Relaxed structures from a DFT study of these cases:
- an O vacancy with 2 N in place of 2 O beside it near the interface of amorphous HfO2 on amorphous In2O3
- an O vacancy near the interface of amorphous HfO2 on amorphous In2O3

They can include metastable forms and reference structures, such as a clean host or a free molecule. Learned potentials proposed many of the starting structures, and made any amorphous part.

A periodic cell (Hf40In52N2O155, charge +4), relaxed in r2SCAN:
249
Lattice="11 0 0 0 11 0 0 0 26.2338" pbc="T T T"
O 7.678 3.787 0.036
O 10.801 9.536 0.002
Hf 7.616 8.16 0.23
Hf 5.737 5.38 0.343
O 9.463 7.176 0.264
O 5.724 9.428 0.318
In 1.826 5.669 0.446
O 10.931 4.616 0.48
O 3.979 6.333 0.453
O 0.956 0.87 0.582
In 9.717 0.262 0.652
O 7.627 0.952 0.759
O 2.642 3.69 1
O 2.676 9.728 1.081
In 4.064 8.22 1.252
In 5.634 0.315 1.43
In 0.686 2.913 1.42
O 3.697 1.289 1.622
O 6.642 7.002 1.61
O 8.615 9.397 1.64
In 10.735 8.287 1.837
O 9.821 2.018 1.945
O 1.596 7.223 1.986
In 7.831 2.869 2.078
O 5.566 4.542 2.149
In 2.046 0.159 2.465
O 6.04 1.972 2.699
In 4.157 3.047 2.726
O 0.963 4.752 2.994
O 0.188 10.1 3.051
O 1.272 1.945 3.316
O 8.147 4.667 3.258
O 4.302 7.426 3.294
In 7.49 9.214 3.32
O 5.611 10.171 3.29
In 6.248 6.027 3.48
In 10.094 5.32 3.628
In 2.357 6.367 3.717
O 10.022 7.423 3.705
In 10.225 1.458 3.979
O 8.199 1.964 4.13
O 3.477 4.496 4.199
O 7.08 7.624 4.494
O 2.677 10.495 4.483
In 6.318 0.913 4.602
O 4.304 1.98 4.693
In 1.565 3.557 4.687
In 4.266 8.992 4.767
O 10.381 3.442 4.935
In 0.789 9.499 4.989
O 7.913 10.388 4.976
O 2.262 7.958 5.187
In 8.101 3.719 5.32
O 6.266 5.061 5.445
In 8.882 7.531 5.57
O 10.731 0.41 5.696
O 1.304 5.508 5.685
O 9.175 5.516 5.821
In 4.724 3.668 5.876
In 3.218 0.788 6.111
O 5.131 10.637 6.146
O 6.649 2.442 6.234
O 1.864 2.467 6.438
O 10.373 8.794 6.461
O 4.605 7.838 6.612
In 9.04 10.501 6.665
In 10.758 4.744 6.942
In 2.63 6.691 6.915
In 5.953 6.257 7.24
O 7.608 7.798 7.226
O 4.07 5.116 7.348
In 0.368 1.488 7.518
O 4.208 2.246 7.561
O 1.914 10.73 7.553
O 9.801 2.978 7.688
In 5.805 9.258 7.777
In 6.065 1.348 7.877
O 7.465 10.734 8.091
O 1.345 4.691 8.348
O 1.475 7.444 8.449
O 10.191 10.982 8.434
In 0.452 9.22 8.518
In 2.987 3.551 8.61
O 7.09 5.036 8.677
O 9.779 5.657 8.835
O 4.798 10.8 8.942
In 8.204 7.078 9.135
O 5.954 7.612 9.12
O 1.586 1.946 9.349
In 8.823 3.739 9.345
In 2.781 0.145 9.485
O 6.553 2.284 9.711
O 9.676 8.659 9.657
In 0.652 5.963 9.767
In 8.699 10.645 9.964
In 5.957 4.269 10.295
O 3.862 4.157 10.412
O 1.463 9.819 10.382
O 9.389 1.789 10.539
In 5.638 0.627 10.775
O 6.778 9.883 10.847
In 0.393 2.284 10.997
O 0.09 4.323 11.204
O 8.02 7.284 11.234
In 5.754 7.921 11.176
O 3.67 0.899 11.254
O 8.023 4.192 11.268
O 3.649 7.343 11.294
O 0.675 7.016 11.528
O 5.883 5.814 11.739
In 9.861 8.224 11.783
In 2.108 8.576 11.93
O 9.083 10.203 12.071
In 3.847 5.463 12.178
In 8.237 2.395 12.301
O 6.638 1.113 12.504
In 7.821 5.807 12.717
O 1.253 1.716 12.802
In 3.405 2.149 12.848
O 4.806 3.642 13.031
In 0.215 5.396 13.003
O 2.255 4.238 13.211
O 5.914 8.589 13.21
In 7.183 10.191 13.154
O 0.32 9.073 13.326
O 9.645 6.793 13.4
O 3.227 9.011 13.613
In 10.2 10.785 13.777
N 9.492 1.752 13.895
O 7.388 3.55 13.998
O 4.231 6.159 14.273
O 1.092 6.548 14.542
O 3.651 1.023 14.561
Hf 0.395 2.418 14.562
N 2.125 3.876 14.637
O 6.984 6.011 14.58
O 10.46 4.205 14.676
Hf 5.663 4.399 14.7
O 9.004 9.318 14.833
Hf 4.72 8.2 14.859
In 2.309 10.349 14.86
O 6.918 0.288 15.082
Hf 10.625 7.92 15.113
O 0.638 0.505 15.361
Hf 7.925 2.115 15.399
O 3.37 3.818 15.453
Hf 2.601 5.817 15.593
O 6.424 8.406 15.905
O 1.238 8.811 15.887
O 4.037 9.855 16.033
O 5.952 2.688 16.149
Hf 4.897 0.719 16.186
O 9.542 6.427 16.193
Hf 7.43 6.756 16.477
O 3.463 7.383 16.469
O 9.059 0.949 16.563
O 0.464 2.709 16.641
O 5.686 5.348 16.576
Hf 8.074 10.075 16.616
Hf 10.158 4.539 16.717
O 8.333 3.676 16.808
O 1.563 5.096 17.183
O 10.136 9.827 17.23
O 6.219 10.788 17.445
Hf 10.976 0.686 17.496
O 3.549 1.356 17.535
O 8.205 8.278 17.625
Hf 2.43 3.182 17.722
Hf 2.25 8.503 17.669
Hf 6.325 4.062 17.909
O 1.56 10.427 18.033
O 0.495 7.53 18.089
O 7.41 5.753 18.282
O 4.315 3.725 18.371
O 10.535 4.515 18.709
O 1.407 1.81 18.889
Hf 9.897 8.666 18.932
O 8.26 10.393 18.901
O 9.976 1.59 19.073
O 2.838 6.729 19.213
O 3.417 9.272 19.224
Hf 6.335 9.88 19.229
Hf 2.887 0.306 19.431
Hf 0.984 5.924 19.375
O 5.831 7.994 19.411
O 2.076 4.07 19.566
O 4.942 0.141 19.881
O 6.117 4.408 20.019
O 8.937 7.27 19.979
Hf 0.079 3.034 20.128
Hf 7.065 6.443 20.186
O 10.38 10.041 20.329
Hf 8.831 0.647 20.481
Hf 4.075 3.767 20.463
Hf 3.94 7.718 20.477
O 7.143 1.884 20.634
O 0.354 7.58 20.584
O 3.502 1.891 20.8
O 0.164 5.005 21.139
O 7.023 10.339 21.148
O 1.855 10.842 21.174
O 8.341 5.218 21.32
O 9.482 2.578 21.364
O 5.348 6.611 21.39
Hf 5.582 0.924 21.654
Hf 0.744 9.213 21.754
Hf 7.384 3.58 21.86
O 3.133 4.813 21.877
Hf 9.778 6.625 21.875
O 0.987 2.571 21.95
O 2.685 8.17 21.957
O 7.679 7.673 22.051
O 5.292 2.955 22.161
O 9.192 0.217 22.434
O 4.154 0.009 22.724
O 9.914 8.609 22.66
Hf 2.373 1.176 22.802
Hf 7.948 9.616 22.934
Hf 1.239 4.511 22.975
O 0.639 6.556 23.097
O 6.359 4.884 23.195
Hf 10.123 1.881 23.324
Hf 6.31 6.898 23.348
O 6.675 0.445 23.572
O 8.117 2.881 23.569
Hf 4.342 4.479 23.59
O 6.042 8.938 23.64
O 0.712 0.68 23.792
O 2.896 2.917 23.772
O 4.39 6.546 23.811
O 1.078 9.122 23.815
O 9.231 6.337 23.923
Hf 2.501 7.389 23.947
O 10.696 3.756 24.009
O 2.417 5.285 24.473
Hf 4.909 10.369 24.549
Hf 10.387 7.954 24.699
O 3.038 0.529 24.848
O 8.498 9.08 24.83
O 3.417 8.971 24.928
O 9.267 1.248 25.078
Hf 7.318 1.855 25.136
O 6.796 6.64 25.334
O 4.951 3.881 25.444
In 9.36 4.845 25.391
Hf 1.677 10.197 25.544
O 5.39 1.135 25.649
O 1.189 7.376 25.576
In 3.498 2.299 25.88

A periodic cell (Hf40In52N2O155, charge +3, net moment 1 μB), relaxed in r2SCAN:
249
Lattice="11 0 0 0 11 0 0 0 26.2338" pbc="T T T"
O 10.874 9.497 0.003
Hf 7.724 8.149 0.207
O 5.848 9.474 0.246
Hf 5.615 5.458 0.327
O 9.532 7.147 0.257
O 10.986 4.595 0.444
In 1.83 5.691 0.526
O 3.922 6.428 0.521
In 9.826 0.243 0.64
O 1.052 0.83 0.587
O 7.718 0.902 0.754
O 2.711 3.683 1.013
O 2.788 9.66 1.129
In 5.713 0.348 1.383
In 0.755 2.912 1.424
In 4.325 8.283 1.368
O 3.765 1.273 1.598
O 6.517 7.194 1.632
O 8.683 9.363 1.641
O 9.895 2.008 1.907
In 10.747 8.317 1.876
In 7.904 2.867 2.036
O 5.591 4.6 2.116
O 1.513 7.198 2.065
In 2.111 0.144 2.456
O 6.085 2.013 2.648
In 4.188 3.068 2.697
O 0.98 4.719 2.961
O 0.216 10.14 3.072
O 8.185 4.686 3.202
O 5.614 10.155 3.206
O 1.338 1.94 3.316
In 7.491 9.202 3.286
O 4.308 7.425 3.37
In 6.3 6.037 3.469
In 10.133 5.34 3.615
O 9.992 7.438 3.7
In 2.368 6.4 3.76
In 10.27 1.45 3.939
O 8.238 1.971 4.074
O 3.498 4.508 4.183
O 7.091 7.635 4.492
O 2.704 10.532 4.485
In 6.341 0.936 4.561
O 4.351 2 4.653
In 1.576 3.574 4.681
In 4.267 9.017 4.798
O 10.398 3.432 4.911
O 7.911 10.408 4.928
In 0.82 9.568 5.036
O 2.267 8.013 5.227
In 8.163 3.719 5.292
O 6.332 5.069 5.422
O 1.315 5.564 5.62
In 8.903 7.556 5.561
O 10.723 0.448 5.688
In 4.769 3.704 5.833
O 9.215 5.537 5.764
In 3.241 0.836 6.103
O 5.135 10.652 6.103
O 6.705 2.446 6.194
O 1.885 2.518 6.445
O 10.371 8.838 6.47
O 4.622 7.871 6.617
In 9.015 10.533 6.639
In 2.652 6.715 6.94
In 10.788 4.876 6.964
In 6.014 6.309 7.199
O 7.629 7.847 7.192
O 4.154 5.161 7.307
In 0.345 1.568 7.5
O 4.247 2.289 7.488
O 1.878 10.813 7.524
O 9.878 3.126 7.755
In 5.772 9.314 7.779
In 6.095 1.415 7.871
O 7.427 10.765 8.056
O 1.513 4.886 8.222
O 10.143 0.079 8.385
O 1.576 7.62 8.467
In 0.354 9.276 8.541
In 3.022 3.578 8.572
O 7.227 5.12 8.665
O 9.932 5.897 8.761
O 4.722 10.87 8.909
In 8.238 7.181 9.122
O 5.984 7.655 9.08
O 1.559 2.054 9.363
In 2.704 0.209 9.458
In 8.989 3.962 9.46
O 6.566 2.246 9.724
O 9.534 8.836 9.657
In 0.888 6.062 9.765
In 8.633 10.809 9.947
In 6.03 4.323 10.202
O 4.038 4.014 10.303
O 1.312 9.989 10.388
O 9.361 1.798 10.607
In 5.523 0.682 10.755
O 6.683 9.956 10.841
O 10.509 4.298 10.913
In 0.371 2.422 11.024
In 5.679 8.002 11.118
O 3.598 7.524 11.176
O 3.539 0.83 11.318
O 7.946 7.304 11.252
O 7.859 4.228 11.351
O 0.417 7.308 11.374
O 1.828 5.065 11.522
O 5.766 5.884 11.676
In 9.665 8.365 11.82
In 2.012 8.667 11.831
In 3.739 5.521 12.005
O 8.934 10.345 12.076
In 8.097 2.412 12.316
O 6.438 1.19 12.537
In 0.054 5.496 12.534
In 7.623 5.866 12.779
In 3.381 2.101 12.902
O 1.254 2.381 12.93
O 4.451 3.781 13.167
O 5.797 8.627 13.178
In 7.038 10.261 13.165
O 9.573 6.731 13.431
O 0.115 9.098 13.371
O 3.091 9.059 13.554
In 10.057 10.886 13.771
N 9.45 1.891 13.854
O 7.205 3.559 14.112
O 3.969 6.183 14.22
N 0.847 4.909 14.453
O 3.657 0.963 14.587
O 6.705 6.06 14.622
Hf 0.189 2.664 14.704
Hf 4.544 8.166 14.746
O 8.739 9.345 14.664
Hf 5.438 4.329 14.837
In 2.198 10.369 14.848
O 6.944 0.4 15.112
O 0.661 6.074 15.13
O 0.548 0.552 15.157
Hf 10.36 8.026 15.165
Hf 7.999 2.291 15.545
O 9.729 3.744 15.661
O 1.231 8.565 15.672
Hf 2.633 5.616 15.765
O 6.241 8.517 15.818
O 3.489 3.836 15.858
O 3.848 9.78 16.076
Hf 4.92 0.671 16.196
O 5.896 2.655 16.202
O 9.174 6.586 16.277
O 9.19 0.857 16.48
Hf 7.1 6.876 16.502
O 3.524 7.252 16.516
Hf 8.035 10.122 16.512
O 0.906 2.47 16.617
O 5.648 5.362 16.731
O 10.047 9.362 16.842
Hf 9.383 4.789 17.327
Hf 0.089 0.783 17.445
O 8.046 3.261 17.433
O 1.869 5.09 17.511
Hf 2.264 8.537 17.454
O 6.238 10.76 17.472
O 3.666 1.202 17.631
Hf 2.571 3.105 17.736
O 7.828 8.404 17.771
O 1.54 10.427 17.791
Hf 6.252 4.001 18.029
O 0.661 7.496 18.179
O 7.629 5.637 18.252
O 4.398 3.485 18.551
O 10.642 4.475 18.778
Hf 9.903 8.627 18.803
O 8.486 10.432 18.758
O 10.065 1.595 19.028
O 1.483 1.666 18.953
Hf 6.567 9.697 19.135
O 3.136 9.06 19.243
Hf 2.938 0.162 19.414
O 5.84 7.859 19.367
Hf 1.226 5.839 19.458
O 3.166 6.27 19.647
O 2.132 3.868 19.699
O 9.068 7.2 19.891
O 4.961 10.712 19.922
O 6.139 4.475 20.089
Hf 0.225 2.944 20.169
Hf 7.148 6.417 20.242
O 10.511 9.906 20.205
Hf 8.928 0.617 20.426
O 7.197 1.808 20.583
Hf 4.104 3.69 20.552
Hf 4.048 7.691 20.551
O 0.524 7.412 20.701
O 3.687 1.712 20.76
O 7.216 10.245 21.032
O 0.28 4.901 21.208
O 1.923 10.774 21.208
O 9.569 2.491 21.348
O 8.437 5.135 21.284
O 5.496 6.662 21.517
Hf 5.627 0.786 21.556
Hf 0.854 9.11 21.74
Hf 7.456 3.493 21.843
Hf 9.902 6.533 21.864
O 1.078 2.463 22.012
O 3.197 4.718 22.009
O 7.814 7.592 21.989
O 2.795 8.084 22.063
O 5.371 2.853 22.16
O 9.338 0.121 22.357
O 10.022 8.533 22.637
O 4.246 10.931 22.727
Hf 2.459 1.065 22.852
Hf 8.057 9.562 22.883
Hf 1.32 4.435 23.06
O 6.465 4.785 23.198
O 0.645 6.445 23.243
Hf 10.223 1.781 23.306
Hf 6.509 6.804 23.397
O 6.781 0.332 23.489
O 8.211 2.778 23.524
Hf 4.449 4.399 23.636
O 6.166 8.838 23.617
O 0.804 0.592 23.841
O 2.979 2.826 23.833
O 1.171 9.041 23.817
O 9.2 6.284 23.892
O 10.753 3.648 24.036
O 4.577 6.433 23.971
Hf 2.642 7.316 24.015
O 2.506 5.231 24.538
Hf 5.033 10.302 24.529
Hf 10.486 7.877 24.685
O 8.586 9.01 24.788
O 3.136 0.422 24.874
O 3.544 8.905 24.93
O 9.341 1.107 25.026
Hf 7.425 1.784 25.112
In 9.409 4.774 25.351
O 6.912 6.553 25.42
O 4.99 3.862 25.52
O 5.485 1.122 25.575
O 1.301 7.403 25.616
Hf 1.787 10.074 25.574
In 3.534 2.237 25.887
O 7.824 3.632 26.206

A periodic cell (Hf40In52N2O155, charge -1, net moment 1 μB), relaxed in r2SCAN:
249
Lattice="11 0 0 0 11 0 0 0 26.2338" pbc="T T T"
O 9.532 7.142 0.22
Hf 7.713 8.167 0.166
O 5.894 9.479 0.18
Hf 5.628 5.475 0.326
O 0.02 4.602 0.41
In 1.865 5.713 0.489
O 3.96 6.476 0.538
In 9.841 0.248 0.643
O 1.052 0.822 0.589
O 7.723 0.907 0.753
O 2.719 3.691 0.998
O 2.823 9.634 1.115
In 5.714 0.327 1.375
In 0.759 2.926 1.435
In 4.415 8.313 1.493
O 3.763 1.266 1.59
O 6.528 7.181 1.628
O 8.666 9.346 1.624
O 9.883 2.019 1.915
In 10.725 8.283 1.861
In 7.882 2.869 2.065
O 5.614 4.543 2.09
O 1.496 7.163 2.056
In 2.111 0.113 2.452
O 6.091 1.932 2.691
In 4.196 3.028 2.713
O 0.963 4.673 2.954
O 5.47 9.905 3.005
O 0.212 10.101 3.031
O 8.172 4.676 3.207
O 1.33 1.91 3.301
In 7.435 9.155 3.255
O 4.304 7.308 3.428
In 6.293 5.975 3.487
In 10.122 5.302 3.64
O 9.969 7.402 3.678
In 2.345 6.353 3.759
In 10.252 1.451 3.945
O 8.222 1.994 4.124
O 3.492 4.451 4.172
O 7.07 7.598 4.483
O 2.675 10.498 4.478
In 6.341 0.948 4.656
O 4.354 1.955 4.674
In 1.574 3.533 4.685
In 4.227 8.949 4.832
O 10.397 3.412 4.903
O 7.846 10.4 4.87
In 0.785 9.536 5.017
O 2.233 7.976 5.22
In 8.165 3.685 5.406
O 6.331 5.016 5.435
O 1.292 5.528 5.589
In 8.875 7.523 5.553
O 10.669 0.4 5.666
O 9.219 5.514 5.766
In 4.754 3.663 5.864
In 3.222 0.775 6.137
O 5.096 10.583 6.073
O 6.691 2.402 6.29
O 1.85 2.441 6.416
O 10.34 8.802 6.437
In 8.957 10.472 6.628
O 4.575 7.85 6.666
In 10.783 4.848 6.974
In 2.613 6.673 6.959
In 5.975 6.282 7.231
O 7.612 7.803 7.188
O 4.12 5.135 7.264
In 0.302 1.513 7.497
O 4.212 2.253 7.501
O 1.857 10.783 7.561
O 9.816 3.089 7.689
In 5.693 9.299 7.87
In 6.052 1.406 8.009
O 7.367 10.727 8.023
O 1.501 4.851 8.187
O 10.095 0.015 8.369
O 1.514 7.541 8.473
In 0.366 9.247 8.548
In 2.985 3.536 8.604
O 7.246 5.069 8.616
O 9.932 5.813 8.787
O 4.662 10.873 8.974
In 8.229 7.109 9.106
O 5.964 7.596 9.094
O 1.472 2.047 9.326
In 9.063 3.897 9.498
In 2.663 0.254 9.55
O 9.539 8.759 9.624
In 0.863 5.945 9.819
O 6.473 2.19 9.866
In 8.55 10.708 9.951
O 4.097 4.165 10.169
In 6.082 4.312 10.2
O 1.328 9.925 10.388
O 9.267 1.719 10.523
O 6.627 9.949 10.755
In 5.407 0.658 10.956
In 0.276 2.244 11.047
O 10.571 4.191 11.008
O 7.939 7.251 11.222
O 3.666 7.525 11.225
In 5.751 7.979 11.169
O 7.9 4.18 11.302
O 3.449 1.126 11.352
O 1.922 4.983 11.403
O 0.481 7.189 11.419
O 5.831 5.847 11.707
In 9.71 8.225 11.765
In 2.01 8.59 11.85
In 3.796 5.481 11.954
O 8.943 10.204 12.061
In 8.064 2.359 12.272
O 6.521 1.05 12.622
O 0.928 1.4 12.808
In 0.358 5.324 12.797
In 7.71 5.758 12.788
In 2.956 2.373 13.074
O 4.532 3.708 13.106
O 5.827 8.659 13.216
O 9.598 6.616 13.339
O 0.152 9.065 13.261
In 7.185 10.193 13.327
In 10.262 10.951 13.545
O 3.084 9.052 13.564
N 9.346 1.834 13.834
O 7.217 3.664 14.041
N 1.504 3.903 14.024
O 4.04 6.097 14.171
O 3.642 1.044 14.576
O 6.777 6.128 14.613
O 0.892 6.492 14.568
Hf 0.169 2.568 14.744
Hf 4.511 8.114 14.742
Hf 5.408 4.401 14.777
O 8.837 9.369 14.797
In 2.22 10.462 14.77
Hf 10.517 7.902 14.96
O 6.964 0.434 15.176
O 0.515 0.504 15.259
Hf 2.418 5.493 15.45
Hf 7.992 2.347 15.465
O 9.772 3.817 15.567
O 1.096 8.85 15.74
O 3.567 3.863 15.886
O 6.117 8.471 15.905
Hf 4.933 0.716 16.146
O 3.817 9.795 16.064
O 5.912 2.703 16.164
O 9.3 6.644 16.25
O 3.297 7.208 16.285
O 9.182 1.05 16.527
Hf 7.178 6.941 16.454
Hf 8.161 10.273 16.58
O 0.897 2.47 16.669
O 5.694 5.458 16.708
Hf 9.448 4.828 17.241
O 10.148 9.813 17.188
O 1.719 5.105 17.322
Hf 2.298 8.591 17.335
O 8.061 3.368 17.353
O 6.208 10.755 17.447
Hf 0.087 0.728 17.472
O 3.697 1.252 17.609
Hf 2.581 3.163 17.635
O 7.967 8.491 17.743
O 1.639 10.477 17.869
Hf 6.264 4.073 17.954
O 0.673 7.542 18.12
O 7.681 5.705 18.221
O 4.419 3.527 18.523
O 10.613 4.509 18.786
Hf 10.001 8.653 18.832
O 8.354 10.595 18.834
O 1.51 1.695 18.998
O 10.077 1.621 19.069
Hf 6.548 9.747 19.111
O 3.221 9.062 19.17
Hf 1.22 5.87 19.334
O 5.878 7.871 19.33
Hf 2.953 0.201 19.355
O 2.136 3.939 19.608
O 3.171 6.278 19.563
O 9.072 7.231 19.909
O 4.97 10.785 19.91
Hf 0.247 2.977 20.126
O 6.17 4.509 20.053
Hf 7.173 6.442 20.186
O 10.49 9.964 20.249
Hf 8.922 0.676 20.444
Hf 4.111 3.735 20.495
Hf 4.049 7.698 20.472
O 7.2 1.86 20.617
O 0.514 7.483 20.613
O 3.698 1.771 20.764
O 7.158 10.281 21.079
O 0.308 4.965 21.174
O 1.957 10.787 21.198
O 8.445 5.177 21.292
O 9.582 2.554 21.363
Hf 5.62 0.835 21.538
O 5.503 6.682 21.477
Hf 0.871 9.145 21.717
Hf 7.465 3.541 21.843
Hf 9.915 6.573 21.819
O 1.1 2.518 21.988
O 3.199 4.751 21.976
O 7.815 7.635 21.987
O 2.806 8.101 22.003
O 5.377 2.916 22.151
O 9.318 0.171 22.389
O 10.032 8.567 22.621
O 4.263 10.985 22.732
Hf 2.463 1.098 22.822
Hf 8.052 9.596 22.866
Hf 1.324 4.481 23.008
O 6.475 4.824 23.202
O 0.683 6.51 23.187
Hf 10.229 1.833 23.299
Hf 6.487 6.843 23.348
O 6.795 0.362 23.543
O 8.205 2.815 23.534
Hf 4.455 4.42 23.601
O 6.165 8.869 23.609
O 0.804 0.641 23.801
O 3.003 2.846 23.816
O 1.185 9.082 23.791
O 9.249 6.311 23.873
O 4.561 6.466 23.919
O 10.76 3.707 24.006
Hf 2.648 7.347 23.962
O 2.505 5.261 24.511
Hf 5.043 10.331 24.528
Hf 10.495 7.907 24.654
O 8.601 9.035 24.776
O 3.127 0.439 24.877
O 3.552 8.934 24.87
O 9.369 1.17 25.046
Hf 7.436 1.801 25.115
In 9.415 4.814 25.356
O 6.903 6.572 25.387
O 4.986 3.905 25.493
O 5.48 1.159 25.596
O 1.322 7.437 25.585
Hf 1.815 10.056 25.582
In 3.541 2.257 25.875
O 7.828 3.66 26.219
O 10.882 9.499 26.22

A periodic cell (Hf40In52N2O155, charge +4), relaxed in r2SCAN:
249
Lattice="11 0 0 0 11 0 0 0 26.2338" pbc="T T T"
Hf 7.721 8.137 0.204
Hf 5.646 5.429 0.317
O 9.53 7.153 0.258
O 5.833 9.465 0.251
O 10.983 4.585 0.419
In 1.835 5.672 0.481
O 3.939 6.391 0.499
In 9.814 0.242 0.646
O 1.035 0.836 0.584
O 7.706 0.911 0.754
O 2.702 3.677 1.006
O 2.765 9.662 1.117
In 4.288 8.265 1.309
In 5.703 0.34 1.386
In 0.739 2.908 1.409
O 3.758 1.273 1.597
O 6.531 7.161 1.612
O 8.673 9.368 1.635
O 9.878 2.014 1.92
In 10.746 8.309 1.85
In 7.888 2.87 2.03
O 1.514 7.181 2.026
O 5.604 4.583 2.115
In 2.099 0.148 2.444
O 6.08 2.002 2.662
In 4.19 3.066 2.686
O 0.948 4.71 2.955
O 0.202 10.142 3.047
O 8.18 4.692 3.204
O 5.611 10.17 3.229
O 1.319 1.94 3.315
O 4.307 7.43 3.337
In 7.49 9.221 3.284
In 6.261 6.06 3.458
In 10.118 5.365 3.606
In 2.364 6.396 3.721
O 10.022 7.463 3.719
In 10.259 1.475 3.952
O 8.229 1.988 4.097
O 3.497 4.514 4.163
O 7.098 7.642 4.478
O 2.682 10.541 4.488
In 6.33 0.942 4.576
O 4.337 2.01 4.667
In 1.586 3.573 4.653
In 4.255 9.028 4.768
O 7.894 10.415 4.945
O 10.399 3.447 4.973
In 0.79 9.547 4.99
O 2.258 8.013 5.183
In 8.112 3.753 5.266
O 6.297 5.09 5.421
O 1.316 5.563 5.598
In 8.89 7.574 5.568
O 10.725 0.464 5.697
In 4.746 3.71 5.84
O 9.185 5.552 5.765
In 3.232 0.845 6.102
O 5.116 10.662 6.111
O 6.684 2.465 6.218
O 1.889 2.548 6.444
O 10.353 8.871 6.465
O 4.609 7.875 6.599
In 9.009 10.574 6.64
In 10.775 4.796 6.88
In 2.643 6.727 6.892
In 5.985 6.311 7.211
O 7.595 7.876 7.195
O 4.12 5.167 7.311
In 0.362 1.581 7.498
O 4.227 2.315 7.536
O 1.883 10.841 7.546
O 9.904 3.121 7.836
In 5.768 9.335 7.751
In 6.087 1.466 7.918
O 7.432 10.814 8.082
O 1.459 4.915 8.216
O 10.142 0.111 8.409
O 1.55 7.662 8.388
In 0.39 9.349 8.494
In 2.998 3.636 8.577
O 7.153 5.129 8.718
O 9.812 5.88 8.717
O 4.753 10.883 8.93
In 8.176 7.211 9.127
O 5.949 7.685 9.084
O 1.596 2.059 9.362
In 2.741 0.224 9.473
In 9.021 4.002 9.51
In 0.69 6.178 9.6
O 9.6 8.802 9.639
O 6.468 2.319 9.805
In 8.653 10.786 9.944
In 5.966 4.357 10.278
O 3.867 4.231 10.378
O 1.363 9.963 10.379
O 9.377 1.893 10.623
In 5.546 0.654 10.797
O 6.705 9.927 10.848
O 10.943 4.422 10.905
In 0.391 2.381 11
In 5.654 7.982 11.12
O 7.985 7.34 11.249
O 3.573 7.437 11.185
O 3.567 0.862 11.335
O 7.987 4.3 11.375
O 0.533 7.171 11.376
O 5.797 5.883 11.735
In 9.765 8.355 11.778
In 2.031 8.643 11.854
O 9.002 10.348 12.025
In 3.745 5.542 12.154
In 8.101 2.454 12.337
O 6.529 1.127 12.55
In 0.119 5.515 12.693
In 7.664 5.958 12.806
O 1.31 2.383 12.901
In 3.448 2.094 12.961
O 4.586 3.736 13.115
In 7.104 10.176 13.135
O 5.868 8.538 13.173
O 0.215 9.127 13.275
O 2.064 5.496 13.366
O 9.609 6.843 13.428
O 3.178 9.014 13.541
In 10.083 10.857 13.754
N 9.454 1.89 13.899
O 7.199 3.475 14.108
O 4.336 6.133 14.345
O 3.642 0.899 14.598
O 8.767 9.366 14.627
Hf 0.258 2.531 14.653
O 6.938 5.955 14.729
N 0.066 4.729 14.764
Hf 4.588 8.151 14.778
In 2.207 10.285 14.817
Hf 5.472 4.351 14.853
O 6.893 0.315 15.11
O 0.584 0.494 15.135
Hf 10.353 7.976 15.194
O 0.415 5.971 15.337
Hf 7.864 2.117 15.478
O 9.961 4.14 15.464
Hf 2.537 5.608 15.48
O 1.214 8.529 15.629
O 3.429 3.834 15.716
O 6.286 8.506 15.816
O 3.835 9.734 16.119
Hf 4.875 0.61 16.236
O 5.874 2.589 16.236
O 9.136 6.682 16.354
O 3.416 7.208 16.368
O 9.167 0.838 16.461
Hf 8.035 10.067 16.525
O 0.833 2.461 16.605
Hf 7.076 6.853 16.57
O 5.666 5.308 16.784
O 10.033 9.352 16.845
O 8.155 3.354 17.146
Hf 9.418 4.901 17.342
O 1.885 5.085 17.391
Hf 2.258 8.493 17.432
Hf 0.067 0.765 17.463
O 6.245 10.746 17.485
O 3.633 1.184 17.626
Hf 2.555 3.166 17.662
O 7.819 8.397 17.808
O 1.504 10.389 17.782
Hf 6.304 3.925 18.013
O 0.636 7.47 18.132
O 7.671 5.579 18.285
O 4.409 3.48 18.486
O 10.645 4.481 18.771
Hf 9.916 8.617 18.818
O 8.49 10.427 18.756
O 1.466 1.668 18.924
O 10.04 1.606 19.018
O 3.133 9.052 19.199
Hf 6.571 9.681 19.15
O 5.839 7.832 19.33
Hf 2.917 0.155 19.392
Hf 1.241 5.834 19.394
O 2.14 3.878 19.636
O 3.166 6.295 19.576
O 9.053 7.196 19.889
O 4.945 10.675 19.927
O 6.144 4.441 20.062
Hf 0.23 2.939 20.155
O 10.509 9.919 20.204
Hf 7.139 6.398 20.254
Hf 8.93 0.608 20.427
Hf 4.108 3.671 20.501
Hf 4.042 7.696 20.516
O 7.194 1.802 20.551
O 0.508 7.42 20.64
O 3.692 1.702 20.723
O 7.215 10.242 21.035
O 0.297 4.898 21.175
O 1.919 10.767 21.194
O 9.572 2.479 21.343
O 8.444 5.117 21.271
Hf 5.621 0.778 21.544
O 5.479 6.659 21.489
Hf 0.853 9.099 21.722
Hf 7.455 3.481 21.835
Hf 9.911 6.52 21.843
O 1.087 2.456 21.983
O 3.204 4.698 21.963
O 7.802 7.573 21.988
O 2.787 8.084 22.03
O 5.371 2.841 22.139
O 9.331 0.116 22.364
O 10.017 8.521 22.616
O 4.241 10.935 22.722
Hf 2.454 1.061 22.839
Hf 8.055 9.553 22.882
Hf 1.327 4.43 23.022
O 6.458 4.79 23.166
O 0.669 6.453 23.189
Hf 10.219 1.776 23.305
Hf 6.475 6.812 23.385
O 6.776 0.336 23.49
O 8.209 2.788 23.527
Hf 4.444 4.391 23.603
O 6.155 8.845 23.605
O 0.802 0.596 23.839
O 2.979 2.821 23.81
O 1.165 9.044 23.799
O 9.237 6.274 23.886
O 4.553 6.434 23.929
O 10.761 3.647 24.006
Hf 2.629 7.315 23.985
O 2.504 5.225 24.507
Hf 5.023 10.305 24.524
Hf 10.479 7.873 24.67
O 8.582 9.001 24.78
O 3.131 0.424 24.868
O 3.534 8.9 24.926
O 9.336 1.119 25.032
Hf 7.413 1.78 25.104
In 9.406 4.749 25.324
O 6.907 6.552 25.394
O 4.99 3.854 25.491
O 5.477 1.115 25.579
O 1.29 7.387 25.59
Hf 1.772 10.081 25.554
In 3.531 2.239 25.874
O 7.798 3.65 26.205
O 10.867 9.499 26.223
